Relaxed structures: R-3m SrSn2As2(0001) on P63/mmc WSe2(0001)

4 cells of SrSn2As2(0001) on 7 of WSe2(0001), with [11-20] along [5-4-10]; the film is strained by +3.2% and +3.2% in the plane and −3.3% along its normal. The learned potential PET-MAD placed the film on the substrate, for up to three pairs of terminations. DFT then relaxed up to 6 Å on each side of the interface, with the rest of the substrate held and the rest of the film rigid, and the same atoms of each slab alone.

The interface (16 As, 56 Se, 16 Sn, 8 Sr and 28 W atoms), relaxed in r2SCAN+rVV10:
124
Lattice="-1.6497 8.5719 0 -6.5986 -5.7146 0 0 0 56" pbc="T T F"
Se -6.592 -1.912 7.211
Se -3.293 -1.912 7.211
Se -4.942 0.946 7.211
Se -1.643 0.946 7.211
Se -6.592 3.803 7.211
Se -3.293 3.803 7.211
Se -1.643 6.66 7.211
W -6.595 -3.817 8.875
W -4.945 -0.959 8.875
W -1.646 -0.959 8.875
W -6.595 1.898 8.875
W -3.296 1.898 8.875
W -4.945 4.755 8.875
W -1.646 4.755 8.875
Se -6.595 -1.912 10.535
Se -3.296 -1.912 10.535
Se -4.945 0.945 10.535
Se -1.646 0.945 10.535
Se -6.595 3.803 10.535
Se -3.296 3.803 10.535
Se -1.646 6.66 10.535
Se -6.599 -3.81 13.851
Se -4.949 -0.952 13.851
Se -1.65 -0.952 13.851
Se -6.599 1.905 13.851
Se -3.299 1.905 13.851
Se -4.949 4.762 13.851
Se -1.65 4.762 13.851
W -6.599 -1.905 15.518
W -3.299 -1.905 15.518
W -4.949 0.952 15.518
W -1.65 0.952 15.518
W -6.599 3.81 15.518
W -3.299 3.81 15.518
W -1.65 6.667 15.518
Se -6.599 -3.81 17.184
Se -4.949 -0.952 17.184
Se -1.65 -0.952 17.184
Se -6.599 1.905 17.184
Se -3.299 1.905 17.184
Se -4.949 4.762 17.184
Se -1.65 4.762 17.184
Se -6.599 -1.905 20.393
Se -3.299 -1.905 20.393
Se -4.949 0.952 20.393
Se -1.65 0.952 20.393
Se -6.599 3.81 20.393
Se -3.299 3.81 20.393
Se -1.65 6.667 20.393
W -6.599 -3.81 22.059
W -4.949 -0.952 22.059
W -1.65 -0.952 22.059
W -6.599 1.905 22.059
W -3.299 1.905 22.059
W -4.949 4.762 22.059
W -1.65 4.762 22.059
Se -6.599 -1.905 23.725
Se -3.299 -1.905 23.725
Se -4.949 0.952 23.725
Se -1.65 0.952 23.725
Se -6.599 3.81 23.725
Se -3.299 3.81 23.725
Se -1.65 6.667 23.725
Se -6.614 -3.791 27.007
Se -4.959 -0.937 27.019
Se -1.661 -0.943 27.006
Se -6.603 1.923 27.006
Se -3.316 1.923 27.015
Se -4.954 4.781 27.015
Se -1.66 4.77 27.015
W -6.609 -1.891 28.684
W -3.308 -1.891 28.684
W -4.96 0.968 28.684
W -1.667 0.962 28.67
W -6.61 3.832 28.671
W -3.31 3.823 28.69
W -1.653 6.678 28.669
Se -6.622 -3.803 30.332
Se -1.646 -0.944 30.33
Se -6.612 1.935 30.331
Se -4.959 -0.937 30.359
Se -3.309 1.914 30.356
Se -4.964 4.779 30.357
Se -1.656 4.781 30.355
Sn -5.703 -3.295 33.738
Sn -2.489 -0.451 33.742
Sn -6.561 0.91 33.74
Sn -3.272 3.817 33.686
As -1.608 1.927 35.045
As -5.738 3.323 35.046
As -2.462 6.198 35.046
As -4.918 -0.945 35.143
Sr -7.403 -1.417 37.004
Sr -4.085 1.444 37.004
Sr -8.218 2.865 36.983
Sr -4.916 5.712 37.004
As -5.747 -3.335 38.913
As -2.447 -0.478 38.913
As -6.572 0.951 38.913
As -3.272 3.808 38.913
Sn -4.922 -0.959 40.215
Sn -1.622 1.898 40.215
Sn -5.747 3.327 40.215
Sn -2.447 6.184 40.215
Sn -7.396 -1.431 42.373
Sn -4.096 1.426 42.373
Sn -8.22 2.855 42.373
Sn -4.921 5.712 42.373
As -5.744 -3.336 43.674
As -2.445 -0.479 43.674
As -6.569 0.95 43.674
As -3.27 3.807 43.674
Sr -4.92 -0.953 45.592
Sr -1.62 1.905 45.592
Sr -5.744 3.333 45.592
Sr -2.445 6.191 45.592
As -7.396 -1.43 47.48
As -4.097 1.427 47.48
As -8.221 2.856 47.48
As -4.922 5.713 47.48
Sn -5.745 -3.337 48.817
Sn -2.446 -0.48 48.817
Sn -6.57 0.949 48.817
Sn -3.271 3.806 48.817

The strained slab of R-3m SrSn2As2(0001) alone (16 As, 16 Sn and 8 Sr atoms), relaxed in r2SCAN+rVV10:
40
Lattice="-1.6497 8.5719 0 -6.5986 -5.7146 0 0 0 28.8" pbc="T T F"
Sn -5.74 -3.323 6.819
Sn -2.441 -0.465 6.819
Sn -6.564 0.963 6.819
Sn -3.265 3.82 6.819
As -4.916 -0.944 8.175
As -1.617 1.913 8.175
As -5.741 3.342 8.175
As -2.442 6.199 8.175
Sr -7.389 -1.416 10.091
Sr -4.09 1.441 10.091
Sr -8.214 2.87 10.091
Sr -4.915 5.727 10.091
As -5.742 -3.329 12.019
As -2.443 -0.472 12.019
As -6.567 0.957 12.019
As -3.268 3.814 12.019
Sn -4.917 -0.953 13.322
Sn -1.618 1.905 13.322
Sn -5.742 3.333 13.322
Sn -2.442 6.191 13.322
Sn -7.391 -1.425 15.479
Sn -4.091 1.432 15.479
Sn -8.216 2.861 15.479
Sn -4.916 5.718 15.479
As -5.74 -3.33 16.78
As -2.44 -0.473 16.78
As -6.565 0.956 16.78
As -3.265 3.813 16.78
Sr -4.915 -0.946 18.698
Sr -1.615 1.911 18.698
Sr -5.74 3.34 18.698
Sr -2.44 6.197 18.698
As -7.392 -1.424 20.586
As -4.092 1.434 20.586
As -8.216 2.862 20.586
As -4.917 5.72 20.586
Sn -5.74 -3.331 21.923
Sn -2.441 -0.474 21.923
Sn -6.565 0.955 21.923
Sn -3.266 3.812 21.923
